Relaxed structures: R-3c AlF3(01-12) on P42/mnm Bi2MgO6(100)

2 cells of AlF3(01-12) on 1 of Bi2MgO6(100), with [2-1-10] along [010]; the film is strained by +0.6% and −2.3% in the plane and +0.2% along its normal. The learned potential PET-MAD placed the film on the substrate, for up to three pairs of terminations. DFT then relaxed up to 6 Å on each side of the interface, with the rest of the substrate held and the rest of the film rigid, and the same atoms of each slab alone.

The interface (24 Al, 20 Bi, 72 F, 10 Mg and 60 O atoms), relaxed in r2SCAN+rVV10:
186
Lattice="4.826 0 0 0 9.7636 0 0 0 60.48" pbc="T T F"
O 3.228 0.003 7.625
O 3.101 3.218 7.654
O 3.107 6.549 7.654
Bi 2.489 1.655 8.705
Mg 2.482 4.885 8.688
Bi 2.491 8.113 8.704
O 1.325 0 9.478
O 1.348 3.26 9.558
O 1.346 6.506 9.555
O 3.851 1.59 10.245
O 3.821 4.882 10.203
O 3.849 8.175 10.247
Mg 0.003 0 11.139
Bi 4.823 3.255 11.139
Bi 4.823 6.511 11.137
O 0.953 1.609 12.03
O 0.952 8.155 12.032
O 0.958 4.883 12.076
O 3.371 0 12.607
O 3.345 3.265 12.618
O 3.345 6.498 12.618
Bi 2.413 1.628 13.549
Mg 2.413 4.882 13.549
Bi 2.413 8.135 13.549
O 1.458 0 14.504
O 1.486 3.273 14.476
O 1.486 6.491 14.476
O 3.899 1.609 15.036
O 3.871 4.882 15.008
O 3.899 8.155 15.036
Mg 0 0 15.962
Bi 0 3.253 15.962
Bi 0 6.51 15.962
O 0.927 1.609 16.889
O 0.955 4.882 16.917
O 0.927 8.155 16.889
O 3.368 0 17.421
O 3.34 3.273 17.449
O 3.34 6.491 17.449
Bi 2.413 1.628 18.375
Mg 2.413 4.882 18.375
Bi 2.413 8.135 18.375
O 1.458 0 19.33
O 1.486 3.273 19.302
O 1.486 6.491 19.302
O 3.871 4.882 19.834
O 3.899 1.609 19.862
O 3.899 8.155 19.862
Mg 0 0 20.788
Bi 0 3.253 20.788
Bi 0 6.51 20.788
O 0.927 1.609 21.715
O 0.955 4.882 21.743
O 0.927 8.155 21.715
O 3.368 0 22.247
O 3.34 3.273 22.275
O 3.34 6.491 22.275
Bi 2.413 1.628 23.201
Mg 2.413 4.882 23.201
Bi 2.413 8.135 23.201
O 1.486 3.273 24.128
O 1.486 6.491 24.128
O 1.458 0 24.156
O 3.899 1.609 24.688
O 3.871 4.882 24.66
O 3.899 8.155 24.688
Mg 0 0 25.614
Bi 0 3.253 25.614
Bi 0 6.51 25.614
O 0.932 1.602 26.541
O 0.929 8.156 26.549
O 0.945 4.881 26.561
O 3.351 3.247 27.091
O 3.337 6.517 27.09
O 3.357 9.742 27.085
Bi 2.419 1.599 28.017
Mg 2.389 4.894 27.98
Bi 2.405 8.139 28.053
O 1.509 3.239 28.897
O 1.464 6.536 28.941
O 1.479 0.009 29.095
O 3.843 4.917 29.371
O 3.91 1.614 29.502
O 3.86 8.136 29.592
Bi 4.825 3.325 30.286
Bi 0.005 6.495 30.452
Mg 4.805 0.003 30.652
O 1.08 4.879 31.101
O 0.535 2.085 31.741
O 0.515 7.91 31.792
F 3.453 5.482 31.895
F 3.457 0.225 31.967
F 2.254 3.579 33.227
F 1.656 6.022 33.44
F 2.339 8.407 33.448
F 1.702 1.06 33.519
Al 0.79 2.566 33.575
Al 3.161 5.099 33.637
Al 3.213 0.169 33.715
F 4.646 4.076 33.665
Al 0.797 7.557 33.655
F 4.11 1.686 34.018
F 4.146 6.569 33.991
F 4.724 9.039 34.035
F 1.209 2.643 35.362
F 2.814 4.916 35.379
F 1.253 7.432 35.422
F 2.77 0.082 35.454
F 4.72 0.949 36.795
F 4.148 3.386 36.819
F 4.708 5.834 36.801
F 4.159 8.271 36.833
Al 0.81 2.446 37.125
Al 3.237 4.876 37.147
Al 0.817 7.325 37.149
Al 3.233 9.761 37.166
F 2.288 1.492 37.47
F 1.752 3.928 37.484
F 2.297 6.356 37.47
F 1.749 8.81 37.523
F 0.349 2.339 38.886
F 3.717 4.779 38.886
F 0.349 7.221 38.886
F 3.717 9.661 38.886
F 1.765 0.759 40.268
F 2.3 3.201 40.27
F 1.765 5.641 40.268
F 2.3 8.082 40.27
Al 0.826 2.241 40.618
Al 3.239 4.683 40.618
Al 0.826 7.123 40.618
Al 3.239 9.565 40.618
F 4.178 1.285 40.968
F 4.714 3.725 40.967
F 4.178 6.166 40.968
F 4.714 8.607 40.967
F 1.304 2.145 42.35
F 2.762 4.587 42.351
F 1.304 7.027 42.35
F 2.762 9.469 42.351
F 4.713 0.567 43.735
F 4.178 3.007 43.733
F 4.713 5.448 43.735
F 4.178 7.889 43.733
Al 0.826 2.049 44.083
Al 3.239 4.489 44.083
Al 0.826 6.931 44.083
Al 3.239 9.371 44.083
F 2.301 1.091 44.432
F 1.764 3.532 44.432
F 2.301 5.973 44.432
F 1.764 8.414 44.432
F 0.349 1.953 45.815
F 3.717 4.393 45.815
F 0.349 6.835 45.815
F 3.717 9.275 45.815
F 1.765 0.373 47.197
F 2.3 2.814 47.2
F 1.765 5.255 47.197
F 2.3 7.696 47.2
Al 3.244 4.296 47.514
Al 3.244 9.177 47.514
Al 0.835 1.851 47.597
Al 0.835 6.733 47.597
F 4.176 0.889 47.912
F 4.711 3.336 47.917
F 4.176 5.771 47.912
F 4.711 8.218 47.917
F 2.704 4.178 49.217
F 2.704 9.06 49.217
F 1.289 1.749 49.358
F 1.289 6.631 49.358
F 4.723 0.149 50.697
F 4.723 5.031 50.697
F 4.242 2.674 50.76
F 4.242 7.556 50.76
Al 3.236 4.1 50.861
Al 3.236 8.982 50.861
Al 0.861 1.633 51.221
Al 0.861 6.515 51.221
F 2.384 0.634 51.418
F 2.384 5.516 51.418
F 1.913 3.11 51.463
F 1.913 7.992 51.463
F 0.352 1.493 52.807
F 0.352 6.375 52.807

The strained slab of R-3c AlF3(01-12) alone (24 Al and 72 F atoms), relaxed in r2SCAN+rVV10:
96
Lattice="4.826 0 0 0 9.7636 0 0 0 34.56" pbc="T T F"
F 3.735 0.332 6.851
F 3.733 5.255 6.852
F 1.716 1.238 8.227
F 2.181 3.64 8.182
F 1.714 6.122 8.232
F 2.176 8.525 8.19
Al 3.233 0.23 8.434
Al 3.233 5.117 8.433
Al 0.858 2.652 8.777
Al 0.854 7.535 8.778
F 4.201 1.717 8.935
F 4.676 4.074 8.9
F 4.197 6.602 8.95
F 4.679 8.961 8.909
F 2.805 0.12 10.285
F 2.803 5.006 10.284
F 1.389 2.57 10.421
F 1.39 7.449 10.42
F 4.738 0.985 11.722
F 4.209 3.419 11.716
F 4.74 5.863 11.721
F 4.207 8.302 11.717
Al 3.257 0.02 12.039
Al 3.257 4.9 12.038
Al 0.849 2.458 12.123
Al 0.847 7.339 12.122
F 2.33 1.497 12.443
F 1.786 3.949 12.44
F 2.324 6.372 12.444
F 1.787 8.827 12.439
F 0.351 2.343 13.816
F 3.72 4.783 13.816
F 0.351 7.224 13.816
F 3.72 9.665 13.816
F 1.768 0.763 15.198
F 2.303 3.204 15.201
F 1.768 5.645 15.198
F 2.303 8.086 15.201
Al 0.829 2.245 15.549
Al 3.242 4.687 15.548
Al 0.829 7.127 15.549
Al 3.242 9.569 15.548
F 4.18 1.288 15.898
F 4.717 3.729 15.898
F 4.18 6.17 15.898
F 4.717 8.611 15.898
F 1.307 2.149 17.281
F 2.764 4.59 17.281
F 1.307 7.03 17.281
F 2.764 9.472 17.281
F 4.715 0.57 18.665
F 4.181 3.011 18.663
F 4.715 5.452 18.665
F 4.181 7.892 18.663
Al 0.829 2.053 19.013
Al 3.242 4.493 19.013
Al 0.829 6.934 19.013
Al 3.242 9.375 19.013
F 2.304 1.095 19.362
F 1.767 3.536 19.362
F 2.304 5.976 19.362
F 1.767 8.418 19.362
F 0.351 1.956 20.745
F 3.72 4.396 20.745
F 0.351 6.838 20.745
F 3.72 9.278 20.745
F 1.768 0.377 22.127
F 2.303 2.818 22.13
F 1.768 5.258 22.127
F 2.303 7.7 22.13
Al 3.247 4.299 22.444
Al 3.247 9.181 22.444
Al 0.838 1.854 22.527
Al 0.838 6.736 22.527
F 4.179 0.893 22.843
F 4.714 3.34 22.847
F 4.179 5.774 22.843
F 4.714 8.222 22.847
F 2.707 4.182 24.147
F 2.707 9.064 24.147
F 1.292 1.753 24.288
F 1.292 6.635 24.288
F 4.726 0.153 25.627
F 4.726 5.034 25.627
F 4.245 2.678 25.69
F 4.245 7.559 25.69
Al 3.239 4.104 25.791
Al 3.239 8.986 25.791
Al 0.863 1.637 26.151
Al 0.863 6.519 26.151
F 2.387 0.638 26.348
F 2.387 5.519 26.348
F 1.916 3.114 26.393
F 1.916 7.996 26.393
F 0.355 1.497 27.737
F 0.355 6.379 27.737

The interface (24 Al, 20 Bi, 72 F, 10 Mg and 60 O atoms), relaxed in r2SCAN+rVV10:
186
Lattice="4.826 0 0 0 9.7636 0 0 0 60.48" pbc="T T F"
O 0.417 8.367 7.386
O 4.295 9.166 7.747
O 2.982 6.194 7.948
Bi 2.434 7.954 8.809
Bi 2.457 1.627 8.931
Mg 2.328 4.993 9.339
O 1.436 3.274 9.723
O 1.54 9.762 9.803
O 1.403 6.548 9.989
O 3.96 1.64 10.372
O 3.925 4.832 10.436
O 3.859 8.112 10.401
Mg 0.007 9.736 11.326
Bi 0.037 3.242 11.423
Bi 4.788 6.547 11.441
O 0.978 1.598 12.246
O 0.997 4.881 12.296
O 0.891 8.175 12.355
O 3.352 0.003 12.825
O 3.339 3.256 12.849
O 3.304 6.475 12.874
Bi 2.413 1.628 13.818
Mg 2.413 4.882 13.818
Bi 2.413 8.135 13.818
O 1.486 3.273 14.745
O 1.486 6.491 14.745
O 1.458 0 14.773
O 3.899 1.609 15.305
O 3.871 4.882 15.277
O 3.899 8.155 15.305
Mg 0 0 16.231
Bi 0 3.253 16.231
Bi 0 6.51 16.231
O 0.927 1.609 17.158
O 0.955 4.882 17.186
O 0.927 8.155 17.158
O 3.368 0 17.69
O 3.34 3.273 17.718
O 3.34 6.491 17.718
Bi 2.413 1.628 18.644
Mg 2.413 4.882 18.644
Bi 2.413 8.135 18.644
O 1.458 0 19.599
O 1.486 3.273 19.571
O 1.486 6.491 19.571
O 3.899 1.609 20.131
O 3.871 4.882 20.103
O 3.899 8.155 20.131
Mg 0 0 21.057
Bi 0 3.253 21.057
Bi 0 6.51 21.057
O 0.927 1.609 21.984
O 0.955 4.882 22.012
O 0.927 8.155 21.984
O 3.368 0 22.516
O 3.34 3.273 22.544
O 3.34 6.491 22.544
Bi 2.413 1.628 23.47
Mg 2.413 4.882 23.47
Bi 2.413 8.135 23.47
O 1.458 0 24.425
O 1.486 3.273 24.397
O 1.486 6.491 24.397
O 3.871 4.882 24.929
O 3.899 1.609 24.957
O 3.899 8.155 24.957
Mg 0 0 25.883
Bi 0 3.253 25.883
Bi 0 6.51 25.883
O 0.968 1.622 26.824
O 0.988 4.944 26.78
O 0.939 8.119 26.8
O 3.37 0.062 27.342
O 3.313 3.293 27.331
O 3.456 6.496 27.492
Mg 2.453 4.911 28.212
Bi 2.501 8.193 28.187
Bi 2.268 1.737 28.488
O 1.27 3.576 28.994
O 1.486 9.593 29.201
O 1.634 6.552 29.37
O 4.04 1.652 29.501
O 3.994 8.181 29.848
O 3.716 4.795 29.9
Mg 0.07 0.177 30.549
Bi 4.766 6.409 30.523
O 1.507 1.685 30.717
Bi 0.123 3.164 30.725
O 0.671 4.991 31.905
O 3.877 2.264 32.132
F 3.802 7.22 32.257
F 0.498 9.38 32.288
F 2.433 3.968 33.523
F 1.894 1.487 33.58
F 1.895 6.452 33.605
F 2.502 8.846 33.637
Al 3.402 2.453 33.851
Al 0.992 4.948 33.886
Al 0.975 0.003 33.958
Al 3.395 7.368 34.025
F 0.049 3.478 34.179
F 4.336 0.971 34.313
F 4.311 5.854 34.262
F 0.055 8.269 34.419
F 2.953 2.615 35.617
F 1.45 5.04 35.638
F 1.474 0.139 35.683
F 2.874 7.441 35.713
F 0.041 1.734 37.041
F 4.326 4.185 37.036
F 0.034 6.62 37.041
F 4.315 9.06 37.05
Al 0.974 0.253 37.401
Al 3.393 2.698 37.374
Al 0.977 5.138 37.387
Al 3.384 7.576 37.425
F 2.45 1.222 37.738
F 1.915 3.655 37.725
F 2.45 6.086 37.77
F 1.909 8.537 37.78
F 0.5 0.365 39.13
F 3.869 2.805 39.131
F 0.5 5.246 39.13
F 3.869 7.686 39.131
F 1.918 1.943 40.515
F 2.453 4.385 40.513
F 1.918 6.825 40.515
F 2.453 9.266 40.513
Al 0.978 0.461 40.863
Al 3.391 2.902 40.863
Al 0.978 5.342 40.863
Al 3.391 7.784 40.863
F 4.329 1.419 41.212
F 0.04 3.859 41.212
F 4.329 6.301 41.212
F 0.04 8.741 41.212
F 1.456 0.557 42.595
F 2.913 2.999 42.595
F 1.456 5.439 42.595
F 2.913 7.88 42.595
F 0.04 2.137 43.977
F 4.331 4.577 43.979
F 0.04 7.019 43.977
F 4.331 9.459 43.979
Al 0.978 0.654 44.327
Al 3.391 3.095 44.327
Al 0.978 5.536 44.327
Al 3.391 7.976 44.327
F 2.453 1.611 44.677
F 1.916 4.053 44.676
F 2.453 6.493 44.677
F 1.916 8.935 44.676
F 0.5 0.751 46.06
F 3.869 3.191 46.06
F 0.5 5.633 46.06
F 3.869 8.073 46.06
F 1.918 2.329 47.444
F 2.453 4.771 47.442
F 1.918 7.211 47.444
F 2.453 9.653 47.442
Al 0.974 0.848 47.758
Al 3.383 3.293 47.842
Al 0.974 5.73 47.758
Al 3.383 8.175 47.842
F 4.332 1.808 48.161
F 0.041 4.255 48.157
F 4.332 6.689 48.161
F 0.041 9.136 48.157
F 1.513 0.966 49.462
F 1.513 5.847 49.462
F 2.928 3.395 49.602
F 2.928 8.276 49.602
F 4.32 0.113 50.942
F 4.32 4.995 50.942
F 4.802 2.47 51.004
F 4.802 7.351 51.004
Al 0.981 1.043 51.105
Al 0.981 5.925 51.105
Al 3.357 3.51 51.466
Al 3.357 8.392 51.466
F 2.304 2.034 51.707
F 1.834 4.51 51.662
F 2.304 6.915 51.707
F 1.834 9.392 51.662
F 3.865 3.65 53.051
F 3.865 8.532 53.051
